Relaxed structures: amorphous SiO2/HfO2 with an oxide layer of 50% Al and 50% Te

Each slab has the added oxide between SiO2 below and HfO2 above. Learned potentials melted, quenched and relaxed it. DFT then relaxed only its middle, for up to 12 steps.

A slab (Al4Hf24O110Si24Te4), relaxed in r2SCAN:
166
Lattice="10.5 0 0 0 10.5 0 0 0 29" pbc="T T F"
O 4.05 3.231 5.097
O 6.595 4.036 5.17
O 1.349 4.02 5.349
O 7.47 6.649 5.36
O 6.12 1.372 5.507
O 5.039 7.69 5.515
O 3.249 5.728 5.58
Si 5.555 2.891 5.682
O 6.96 9.418 5.717
Si 2.902 4.169 5.83
O 9.084 4.483 5.768
Si 7.578 5.099 5.934
Si 6.583 7.89 5.996
O 8.576 0.774 6.188
Si 0.034 3.964 6.334
Si 3.808 7.034 6.344
Si 7.029 0.372 6.443
O 2.605 8.134 6.454
O 0.008 2.388 6.722
O 0.534 10.145 6.686
Si 9.966 0.881 6.998
O 5.448 2.96 7.288
Si 1.488 8.949 7.339
O 2.979 3.756 7.421
O 0.316 5.029 7.525
O 6.995 5.216 7.469
O 6.71 7.757 7.621
O 4.504 6.445 7.718
O 0.514 7.755 7.895
O 6.599 0.377 8.067
Si 4.164 3.02 8.245
Si 6.077 6.374 8.188
O 2.411 9.719 8.425
O 9.461 0.794 8.528
Si 0.559 6.25 8.536
O 3.743 1.508 8.653
Si 2.542 0.612 9.262
O 1.242 1.575 9.27
O 1.937 5.937 9.313
O 4.816 3.723 9.56
O 9.822 6.345 9.563
Si 6.621 0.262 9.669
Si 10.21 1.498 9.784
O 6.037 6.419 9.812
O 9.719 3.037 10.021
O 6.693 1.781 10.141
O 7.806 9.894 10.398
O 5.305 10.082 10.373
Si 5.981 3.157 10.594
O 7.278 4.153 10.588
O 2.668 0.218 10.812
Si 2.388 6.065 10.875
O 3.673 7.07 10.886
O 10.079 0.39 11.011
Si 8.774 3.852 11.115
Si 10.008 6.641 11.139
Si 5.242 6.714 11.215
Si 9.024 9.705 11.437
O 9.42 8.129 11.48
O 2.729 4.685 11.607
O 1.067 6.74 11.592
O 9.34 5.276 11.746
O 5.946 8.033 11.909
Si 5.383 9.54 11.907
O 5.209 2.943 11.975
O 8.732 2.743 12.257
Si 2.77 0.087 12.383
O 5.231 5.59 12.355
Al 4.146 4.206 12.499
O 3.953 9.524 12.672
O 6.266 0.056 12.835
O 1.391 9.868 13.019
O 8.729 9.981 13.072
O 2.959 1.462 13.16
Al 9.26 2.478 13.806
Si 7.454 0.105 13.912
O 3.614 3.8 14.205
O 0.311 1.759 14.253
O 7.984 1.504 14.547
O 9.171 4.044 14.636
Te 0.705 10.484 14.658
Al 3.138 1.946 14.808
O 6.256 4.405 15.29
O 6.903 9.866 15.297
O 2.321 0.391 15.502
O 4.89 1.833 15.513
Hf 4.395 4.08 15.941
Te 7.931 3.923 15.991
Te 5.439 7.487 16.028
O 4.08 6.166 16.285
O 2.78 2.813 16.403
Te 10.441 7.416 16.391
Hf 5.672 0.418 16.525
O 8.212 5.706 16.545
O 4.556 9.093 16.522
O 1.213 6.163 16.769
O 1.046 8.8 17.017
O 6.175 7.264 17.774
O 6.714 1.291 18.013
O 9.374 7.437 18.012
O 4.046 0.678 18.073
O 3.935 4.268 18.105
O 1.303 0.823 18.226
O 6.572 4.15 18.3
O 1.393 4.151 18.33
Hf 2.582 5.866 18.349
Hf 2.567 9.627 18.26
Hf 2.471 2.474 18.416
O 3.392 7.746 18.457
O 8.929 4.065 18.637
Hf 7.741 5.871 18.571
Al 7.552 2.664 18.948
O 6.163 9.438 19.627
O 1.023 6.219 19.661
Hf 5.049 7.822 19.719
O 1.125 9.32 19.696
Hf 5.271 0.718 19.779
Hf 10.439 0.708 19.835
Hf 5.127 4.249 19.793
Hf 0.026 4.327 19.771
Hf 10.263 7.872 19.839
O 8.854 1.956 19.97
O 6.225 6.082 19.965
O 0.935 2.489 20.089
O 3.718 2.487 20.107
O 6.269 2.525 20.209
O 3.673 5.827 20.185
O 8.989 6.081 20.221
O 9.125 9.524 20.226
O 3.699 9.627 20.164
O 4.866 0.723 21.867
O 10.115 0.724 21.86
O 4.864 4.22 21.868
O 10.113 4.221 21.862
O 4.861 7.718 21.861
O 10.111 7.719 21.856
O 7.581 7.72 22.05
O 2.336 0.723 22.061
O 7.583 0.719 22.058
O 2.333 4.221 22.061
O 7.582 4.218 22.06
O 2.33 7.721 22.05
Hf 8.699 2.47 22.345
Hf 3.447 5.972 22.345
Hf 8.697 5.97 22.339
Hf 3.447 9.47 22.343
Hf 8.697 9.469 22.337
Hf 3.45 2.473 22.352
Hf 0.861 0.719 23.448
Hf 0.858 7.72 23.442
Hf 6.11 7.718 23.445
Hf 6.112 0.717 23.452
Hf 0.858 4.221 23.45
Hf 6.111 4.219 23.453
O 4.813 2.473 23.831
O 10.062 2.472 23.822
O 4.811 5.973 23.823
O 10.06 5.975 23.818
O 4.813 9.468 23.817
O 10.062 9.471 23.813
O 2.004 2.471 23.875
O 7.256 2.467 23.871
O 2.003 5.973 23.869
O 7.255 5.971 23.867
O 2.005 9.467 23.867
O 7.257 9.466 23.867

A slab (Al4Hf24O110Si24Te4), relaxed in r2SCAN:
166
Lattice="10.5 0 0 0 10.5 0 0 0 29" pbc="T T F"
O 5.556 5.339 5.228
O 2.915 6.08 5.255
O 4.749 7.971 5.349
O 3.831 10.454 5.268
O 6.627 9.704 5.371
O 1.243 9.675 5.502
Si 4.431 6.442 5.733
O 7.293 3.114 5.78
O 9.223 9.119 5.77
Si 5.069 9.499 5.807
O 1.045 4.351 5.889
O 0.517 7.113 5.887
Si 2.395 0.167 6.066
O 1.891 1.73 6.12
Si 1.555 5.878 6.144
O 9.864 2.401 6.192
Si 6.113 4.17 6.226
Si 0.204 8.68 6.279
Si 7.862 9.688 6.448
Si 0.844 2.901 6.625
O 4.822 3.277 6.699
Si 8.362 2.306 6.758
O 8.015 0.734 6.937
O 4.457 6.346 7.348
O 5.171 9.845 7.406
O 6.718 4.893 7.565
O 2.683 10.059 7.552
O 1.917 5.953 7.726
O 7.599 8.615 7.663
O 0.293 8.938 7.886
O 8.348 3.036 8.229
O 0.941 3.118 8.238
Si 4.509 2.993 8.278
Si 3.371 5.82 8.41
Si 4.021 10.445 8.388
O 3.85 1.557 8.477
Si 7.117 3.914 8.809
O 3.652 4.265 8.828
O 5.89 2.91 9.107
Si 7.591 8.294 9.257
O 9.109 7.809 9.52
Si 0 8.64 9.46
O 3.512 6.858 9.602
O 6.582 7.081 9.598
Si 0.789 3.207 9.827
O 4.336 9.854 9.841
O 7.371 4.702 10.19
O 0.72 4.79 10.206
O 0.977 7.566 10.211
O 10.443 10.121 10.165
O 9.991 2.309 10.268
O 7.294 9.371 10.457
O 2.041 2.508 10.581
Si 6.669 6.02 10.816
Si 0.96 6.157 11.049
Si 10.017 0.907 11.106
Si 3.772 6.758 11.172
O 5.133 5.854 11.375
Si 4.043 9.83 11.445
O 2.645 0.111 11.596
O 8.605 0.595 11.815
O 2.429 6.072 11.789
O 3.975 8.225 11.818
Si 2.101 1.594 11.936
Si 7.978 9.602 11.943
O 7.591 6.476 12.063
O 10.277 6.149 12.154
O 9.222 8.54 12.168
O 0.552 1.236 12.324
O 5.024 0.04 12.481
Si 9.01 7.016 12.675
O 2.846 2.464 13.037
O 7.135 9.353 13.28
O 5.421 3.498 14.329
O 8.242 3.94 14.257
Te 5.209 6.62 14.304
O 8.963 6.831 14.273
Al 3.901 2.497 14.375
Te 10.193 3.794 14.362
Hf 5.659 10.221 14.372
O 6.926 1.314 14.85
O 4.743 8.386 14.848
O 4.124 0.882 15.04
O 3.731 5.823 15.133
O 10.011 2.208 15.288
Te 6.908 3.094 15.446
O 0.739 7.882 15.52
O 0.35 4.854 15.727
Te 9.384 8.159 15.708
O 6.298 6.525 15.802
O 3.171 3.092 15.883
Al 3.771 4.626 16.468
O 6.515 9.558 16.495
O 1.712 0.718 16.578
Hf 10.347 0.958 16.849
Al 3.313 1.456 16.761
Hf 1.017 6.448 16.988
O 9.416 6.906 17.103
Hf 5.491 7.949 17.14
O 5.233 4.392 17.335
Al 6.613 0.525 17.425
O 5.072 1.403 17.364
O 8.122 1.464 17.367
O 9.772 9.601 17.441
O 2.775 5.518 17.59
O 3.847 8.81 17.704
O 7.78 5.024 18.394
O 2.945 1.936 18.539
O 1.258 7.853 18.516
O 10.406 1.896 18.56
O 0.557 5.272 18.609
O 5.863 6.95 18.717
Hf 5.923 4.937 19.061
O 6.556 0.49 19.192
Hf 4.891 1.748 19.437
Hf 8.232 1.778 19.398
Hf 2.919 8.816 19.42
Hf 10.166 8.934 19.375
O 6.544 2.992 19.541
Hf 9.312 5.313 19.465
Hf 2.431 5.105 19.641
O 1.314 10.104 19.723
Hf 1.419 1.704 19.84
O 4.114 3.896 19.903
O 9.243 7.228 20.047
O 3.894 0.041 20.094
O 9.109 0.038 20.068
O 3.313 6.94 20.094
O 9.118 3.46 20.153
O 1.557 3.554 20.391
O 0.039 1.784 21.693
O 5.289 1.784 21.691
O 0.04 5.285 21.695
O 5.29 5.286 21.693
O 0.043 8.779 21.698
O 5.29 8.782 21.694
O 2.762 1.792 21.887
O 8.011 1.783 21.885
O 2.761 5.295 21.889
O 8.012 5.287 21.889
O 2.762 8.79 21.888
O 8.014 8.784 21.888
Hf 3.877 0.04 22.174
Hf 9.128 0.035 22.176
Hf 3.877 3.543 22.175
Hf 9.127 3.536 22.175
Hf 3.879 7.041 22.177
Hf 9.131 7.036 22.18
Hf 1.292 1.791 23.277
Hf 6.54 1.784 23.275
Hf 1.292 5.291 23.281
Hf 6.542 5.285 23.278
Hf 1.294 8.789 23.282
Hf 6.543 8.784 23.278
O 5.244 0.039 23.649
O 5.246 3.539 23.649
O 2.438 0.042 23.699
O 7.687 0.034 23.7
O 10.496 0.041 23.65
O 2.438 3.542 23.701
O 7.687 3.533 23.699
O 10.496 3.541 23.651
O 0 7.035 23.656
O 2.443 7.043 23.708
O 5.25 7.036 23.651
O 7.692 7.036 23.706

A slab (Al4Hf24O110Si24Te4), relaxed in r2SCAN:
166
Lattice="10.5 0 0 0 10.5 0 0 0 29" pbc="T T F"
O 7.792 6.409 5.29
O 9.318 0.576 5.403
O 6.5 4.325 5.443
O 5.131 6.697 5.398
O 0.735 9.336 5.427
O 4.4 3.028 5.48
O 9.634 3.344 5.574
O 7.236 1.981 5.728
O 1.735 3.892 5.665
O 2.828 7.731 5.687
O 10.344 5.91 5.781
Si 6.416 5.857 5.864
Si 5.953 2.95 6.045
O 9.013 8.357 6.043
Si 8.843 1.992 6.063
Si 9.833 9.723 6.139
Si 0.259 4.372 6.184
Si 9.035 6.769 6.245
Si 2.049 9.017 6.285
Si 3.193 3.701 6.393
O 2.794 10.474 6.392
Si 3.943 6.858 6.5
O 3.531 5.275 6.874
O 3.059 2.506 7.515
O 6.294 5.914 7.494
O 9.304 1.963 7.632
O 5.747 2.725 7.634
Si 2.815 0.906 7.745
O 4.352 7.884 7.737
O 9.842 10.011 7.74
O 0.318 4.396 7.811
O 8.743 6.346 7.818
O 1.593 8.544 7.767
O 1.346 0.961 8.436
Si 10.226 0.905 8.466
O 3.918 0.04 8.63
Si 7.461 5.685 8.596
O 7.516 4.09 8.913
Si 4.211 8.938 8.988
Si 6.165 3.215 9.09
Si 0.913 4.894 9.266
O 1.06 6.506 9.316
Si 1.456 8.074 9.316
O 5.018 4.235 9.606
O 2.367 4.279 9.603
O 5.654 8.851 9.712
O 7.164 6.636 9.884
O 2.958 8.389 9.903
O 9.651 0.701 9.956
O 6.27 1.925 10.046
O 0.341 8.844 10.213
Si 3.667 3.89 10.46
O 10.472 4.408 10.504
Si 6.816 8.118 10.546
O 8.197 8.982 10.606
O 3.74 2.258 10.702
Si 9.615 9.779 10.765
Si 5.168 1.622 11.216
O 8.181 3.863 11.597
Si 9.763 3.688 11.777
O 5.215 0.179 11.865
O 3.874 4.633 11.87
O 6.296 7.702 12.041
O 10.493 2.319 12.174
O 9.868 10.209 12.302
Te 8.048 5.773 12.482
O 5.632 2.466 12.565
Al 5.132 4.093 12.964
Si 10.185 1.055 13.197
O 9.787 4.687 13.2
O 6.525 5.104 13.241
Al 5.862 0.654 13.542
Si 6.595 8.1 13.654
O 6.828 9.676 13.697
O 1.136 0.719 13.934
O 7.985 7.207 13.903
Te 2.727 10.13 13.944
O 8.954 1.467 14.128
O 4.161 0.823 14.286
O 4.304 4.209 14.507
O 1.459 5.173 14.717
O 5.461 7.606 14.721
Te 3.223 5.754 14.802
Al 10.45 4.368 14.876
O 6.442 1.585 14.963
O 0.198 2.71 15.467
O 2.622 9.54 15.642
Hf 8.114 2.487 15.817
O 2.8 2.621 15.787
Hf 4.762 2.293 16.023
O 9.168 4.558 16.032
O 6.437 3.653 16.246
Te 8.466 9.569 16.18
O 6.641 9.377 16.394
Si 1.409 2.369 16.481
Al 5.68 7.92 16.491
O 3.383 5.649 16.619
O 8.442 0.801 16.953
O 4.484 0.853 17.352
O 1.358 1.028 17.366
O 6.403 6.676 17.501
O 4.318 8.383 17.53
O 8.783 8.468 17.618
O 1.214 3.49 17.74
O 1.276 8.849 17.802
Hf 2.891 9.918 17.826
O 8.219 3.05 17.869
O 4.602 3.306 17.865
Hf 9.756 4.531 18.112
Hf 6.451 4.606 18.082
O 0.282 6.143 18.278
Hf 3.066 4.659 18.435
O 8.166 5.508 18.927
O 4.893 5.417 19.089
Hf 8.101 7.501 19.235
Hf 4.744 1.79 19.333
Hf 4.567 7.391 19.332
Hf 1.114 7.634 19.285
O 6.423 0.737 19.383
O 2.893 0.785 19.428
Hf 8.126 1.713 19.431
Hf 1.076 1.848 19.403
O 2.695 6.295 19.403
O 9.908 0.824 19.5
O 6.423 3.291 19.78
O 10.029 3.399 19.797
O 6.372 8.292 19.816
O 3.01 8.722 19.774
O 2.829 3.304 19.866
O 9.813 8.317 19.928
O 1.141 2.11 21.49
O 4.638 2.111 21.49
O 8.139 2.111 21.491
O 1.141 7.361 21.482
O 4.642 7.362 21.482
O 8.143 7.362 21.483
O 1.141 4.636 21.68
O 4.638 4.636 21.677
O 8.14 4.638 21.679
O 1.141 9.888 21.679
O 4.646 9.889 21.678
O 8.144 9.891 21.676
Hf 2.889 3.519 21.972
Hf 6.388 3.522 21.969
Hf 9.889 3.522 21.971
Hf 2.893 8.774 21.962
Hf 6.394 8.774 21.963
Hf 9.891 8.773 21.965
Hf 1.141 0.857 23.073
Hf 4.644 0.857 23.072
Hf 8.143 0.857 23.073
Hf 1.142 6.109 23.067
Hf 4.64 6.109 23.065
Hf 8.141 6.11 23.067
O 2.889 2.15 23.448
O 6.386 2.154 23.445
O 9.893 2.152 23.445
O 2.89 7.402 23.435
O 6.391 7.405 23.437
O 9.894 7.403 23.439
O 2.891 4.96 23.497
O 6.389 4.964 23.491
O 9.89 4.962 23.494
O 2.894 10.207 23.492
O 6.396 10.21 23.494
O 9.889 10.209 23.497

A slab (Al4Hf24O110Si24Te4), relaxed in r2SCAN:
166
Lattice="10.5 0 0 0 10.5 0 0 0 29" pbc="T T F"
O 3.676 7.601 5.067
O 3.082 10.198 5.201
O 5.307 5.463 5.282
O 2.122 2.226 5.364
O 2.661 4.949 5.357
O 0.123 4.007 5.559
O 5.762 9.239 5.574
Si 3.829 6.07 5.664
Si 4.127 9.036 5.746
O 0.396 0.261 5.792
O 7.866 4.524 5.816
O 7.292 7.121 5.807
Si 1.979 0.696 5.94
O 8.884 2.026 5.917
Si 1.704 3.715 5.92
O 8.358 9.813 5.871
Si 9.169 3.607 6.241
Si 6.698 5.622 6.163
Si 7.172 8.71 6.24
Si 9.377 0.523 6.369
O 3.804 6.419 7.247
O 4.008 9.13 7.363
O 2.336 0.606 7.534
O 1.901 3.538 7.523
O 6.119 5.39 7.715
O 9.402 3.874 7.826
O 7.287 8.563 7.874
O 9.405 0.626 7.996
O 8.967 6.445 8.11
Si 4.685 5.792 8.438
Si 3.455 10.267 8.358
Si 9.754 5.168 8.731
O 0.86 5.498 8.783
Si 8.414 7.812 8.784
O 4.608 0.813 8.881
Si 2.059 4.391 8.868
O 3.683 4.625 8.934
O 9.589 8.851 9.165
Si 9.602 10.455 9.446
O 2.823 9.486 9.63
O 4.902 6.768 9.679
O 9.3 4.744 10.19
O 7.745 7.336 10.199
O 1.837 3.753 10.333
O 0.397 0.298 10.354
O 8.397 0.498 10.353
Si 4.814 1.225 10.47
O 6.281 1.73 10.795
O 3.934 2.482 10.938
Si 3.211 9.386 11.205
Si 4.533 6.626 11.259
Si 3.082 3.759 11.394
O 4.468 10.41 11.376
Si 7.697 1.43 11.467
O 3.857 5.184 11.547
O 3.551 7.862 11.628
Si 9.04 4.356 11.721
O 8.322 2.894 11.785
Si 7.485 7.022 11.772
Si 0.605 0.173 11.976
O 5.909 6.773 12.059
O 2.003 9.878 12.154
O 8.2 5.636 12.264
O 10.418 4.214 12.546
O 0.629 1.645 12.612
O 7.92 8.306 12.63
O 7.613 0.519 12.809
O 2.463 3.486 12.85
O 9.962 9.836 12.751
Si 0.925 3.112 13.215
Si 8.427 9.686 13.326
O 0.79 3.219 14.789
O 8.305 9.536 14.901
Te 0.319 7.564 15.071
O 9.18 5.492 15.259
Te 4.698 2.736 15.412
O 4.537 4.599 15.549
Al 0.178 4.572 15.636
O 1.24 5.999 15.609
O 1.442 8.936 15.645
O 3.323 2.138 16.524
O 6.21 2.468 16.48
O 9.706 7.827 16.599
Al 8.745 9.406 16.596
Te 8.027 4.735 16.655
Te 4.696 9.254 16.716
O 9.995 0.093 16.8
O 3.583 7.277 16.797
O 6.349 8.254 16.764
O 9.691 3.738 16.89
Al 4.088 5.578 16.943
Al 1.154 10.081 17.079
O 2.942 9.706 17.607
O 5.373 0.21 17.979
O 3.076 4.676 18.048
O 5.455 5.755 18.059
O 8.282 6.109 18.112
O 1.257 1.107 18.215
O 8.26 8.843 18.335
O 7.833 3.602 18.358
O 1.121 6.495 18.419
O 8.195 1.04 18.457
Hf 2.786 2.594 18.493
Hf 6.436 2.065 18.627
Hf 9.909 2.168 18.644
Hf 2.692 7.752 18.624
O 0.9 8.986 18.584
O 0.982 3.53 18.713
Hf 6.538 7.438 18.717
O 4.723 8.417 18.701
O 4.732 3.023 18.767
Hf 9.904 7.465 18.826
O 3.15 0.971 19.933
Hf 4.73 4.79 19.867
Hf 1.434 5.074 19.913
O 3.162 6.275 20.042
Hf 4.742 10.118 19.958
Hf 8.208 10.162 20
Hf 1.408 10.403 20.042
O 10.048 0.707 20.128
Hf 8.148 4.782 20.053
O 9.927 5.903 20.142
O 6.528 6.062 20.233
O 6.377 0.791 20.253
O 9.568 3.267 20.361
O 6.471 3.49 20.442
O 2.925 3.656 20.448
O 6.537 8.762 20.361
O 2.866 8.922 20.404
O 9.701 8.628 20.464
O 1.17 4.655 22.084
O 4.672 4.658 22.085
O 8.161 4.656 22.087
O 1.168 9.904 22.079
O 4.668 9.906 22.074
O 8.159 9.905 22.076
O 1.172 2.126 22.272
O 4.669 2.129 22.278
O 8.167 2.13 22.275
O 1.171 7.376 22.275
O 4.674 7.376 22.278
O 8.17 7.376 22.275
Hf 2.921 3.243 22.566
Hf 6.418 3.246 22.569
Hf 9.92 3.243 22.564
Hf 2.923 8.49 22.559
Hf 6.42 8.492 22.559
Hf 9.919 8.491 22.56
Hf 1.17 0.654 23.662
Hf 4.668 0.652 23.662
Hf 8.166 0.655 23.661
Hf 1.171 5.906 23.667
Hf 4.672 5.905 23.672
Hf 8.169 5.906 23.671
O 2.921 4.608 24.041
O 6.417 4.609 24.049
O 9.921 4.609 24.039
O 2.922 9.856 24.032
O 6.415 9.859 24.033
O 9.912 9.858 24.032
O 2.917 1.798 24.091
O 6.418 1.801 24.091
O 9.921 1.799 24.084
O 2.921 7.051 24.089
O 6.423 7.054 24.094
O 9.921 7.052 24.09

A slab (Al4Hf24O110Si24Te4), relaxed in r2SCAN:
166
Lattice="10.5 0 0 0 10.5 0 0 0 29" pbc="T T F"
O 2.317 4.683 5.051
O 4.77 3.497 5.245
O 10.159 4.002 5.214
O 4.715 6.122 5.322
O 7.372 3.883 5.604
Si 3.841 4.795 5.644
O 1.594 2.268 5.825
Si 1.159 3.825 5.84
O 6.919 7.622 5.856
O 6.469 1.469 6.077
Si 6.066 3.047 6.128
O 2.811 0.039 6.198
Si 8.874 3.632 6.165
O 8.157 9.908 6.198
Si 5.41 7.195 6.332
O 4.389 8.449 6.4
O 8.982 2.022 6.459
O 9.612 7.793 6.612
Si 8.081 8.376 6.739
Si 7.846 0.887 6.754
Si 2.26 1.358 6.974
Si 3.17 9.232 7.091
O 3.602 4.779 7.243
O 1.856 8.238 7.257
O 1.033 4.197 7.427
O 8.996 4.578 7.488
O 5.712 3.369 7.7
Si 0.318 7.854 7.733
O 3.384 2.216 7.786
O 5.585 6.609 7.847
O 1.217 0.791 8.077
Si 4.162 3.597 8.185
O 7.768 0.681 8.34
Si 10.361 4.846 8.341
O 7.567 8.204 8.299
O 0.245 6.421 8.507
O 3.718 9.927 8.467
O 10.392 9.069 8.709
Si 6.369 7.437 9.022
Si 0.699 10.356 9.323
O 5.568 0.885 9.644
O 5.469 8.575 9.694
Si 4.722 10.006 9.721
Si 7.181 1.076 9.76
O 4.042 3.887 9.768
O 9.996 4.194 9.774
O 7.71 2.577 10.089
O 10.216 0.855 10.175
O 6.902 6.503 10.199
O 1.715 9.817 10.416
Si 8.825 3.561 10.733
O 7.647 10.471 10.843
O 2.72 5.805 11.06
Si 3.882 4.659 11.192
O 4.106 9.983 11.225
O 8.038 4.683 11.556
Si 6.822 5.738 11.618
Si 10.324 1.273 11.722
O 5.351 5.073 11.706
Te 2.872 8.627 11.745
O 9.714 2.776 11.833
O 1.34 1.45 12.305
O 3.095 3.875 12.449
Si 7.756 0.062 12.455
Te 1.498 5.01 12.554
O 9.353 0.4 12.704
O 6.668 1.178 12.89
O 7.128 6.625 12.919
O 4.039 8.029 13.17
O 7.433 9.176 13.17
O 2.125 9.673 13.246
O 3.939 1.162 13.279
Si 2.392 0.793 13.39
O 1.702 6.571 13.523
Si 7.586 7.78 13.946
Si 5.428 1.341 13.973
O 1.119 4.093 14.497
O 5.511 2.788 14.616
O 9.047 7.597 14.586
Te 0.229 2.446 14.704
O 1.787 1.316 14.832
Hf 2.915 7.685 14.84
O 5.668 0.196 15.057
O 6.418 7.789 15.178
O 3.319 6.046 15.798
O 1.427 8.369 16.009
Al 5.734 9.295 15.984
Al 6.192 3.208 16.131
O 9.389 10.049 16.113
O 6.657 4.846 16.181
O 4.052 8.84 16.179
Hf 9.886 8.188 16.349
O 10.217 2.316 16.48
Al 6.582 6.488 16.485
O 7.449 1.924 16.554
Al 8.987 1.063 16.841
O 8.134 7.143 17.011
Hf 2.322 5.679 17.437
O 6.703 9.642 17.461
O 5.289 2.768 17.617
O 1.723 3.835 17.711
O 0.403 6.569 17.683
Hf 2.921 9.308 17.835
O 5.753 7.058 17.983
O 1.284 10.385 18.145
O 4.431 0.29 18.222
Hf 6.442 1.115 18.198
Te 8.677 4.503 18.364
O 2.875 7.381 18.418
O 8.673 0.8 18.587
O 9.405 8.685 18.636
Hf 7.454 8.11 18.702
O 3.712 5.116 18.908
O 7.206 3.581 19.047
O 9.931 3.538 19.279
Hf 10.4 0.016 19.502
Hf 5.093 3.71 19.463
O 8.656 6.173 19.475
Hf 1.528 3.475 19.59
Hf 0.022 7.034 19.598
Hf 4.543 7.079 19.715
O 3.405 2.446 19.771
O 3.61 9.11 19.825
O 5.834 1.596 20.11
Hf 3.993 0.55 20.197
O 0.875 1.639 20.222
O 1.1 5.425 20.172
O 6.152 8.52 20.155
O 5.728 5.466 20.284
O 0.737 8.811 20.277
O 2.44 0.089 21.843
O 2.438 3.59 21.847
O 2.433 7.098 21.845
O 7.685 7.086 21.849
O 7.691 0.082 21.851
O 7.689 3.587 21.85
O 5.165 0.088 22.043
O 10.414 0.089 22.038
O 5.165 3.589 22.044
O 10.413 3.59 22.039
O 5.16 7.089 22.041
O 10.409 7.091 22.038
Hf 1.03 1.84 22.328
Hf 6.28 1.838 22.336
Hf 1.027 5.342 22.329
Hf 6.277 5.34 22.335
Hf 1.029 8.84 22.327
Hf 6.279 8.838 22.334
Hf 3.693 0.087 23.428
Hf 8.948 0.086 23.43
Hf 3.693 3.588 23.431
Hf 8.945 3.587 23.431
Hf 3.69 7.09 23.429
Hf 8.943 7.088 23.431
O 2.401 1.841 23.8
O 7.654 1.84 23.806
O 2.398 5.344 23.8
O 7.652 5.34 23.805
O 2.401 8.845 23.8
O 7.652 8.838 23.807
O 4.842 1.838 23.857
O 10.094 1.837 23.851
O 4.838 5.339 23.857
O 10.092 5.339 23.854
O 4.841 8.836 23.856
O 10.094 8.839 23.854
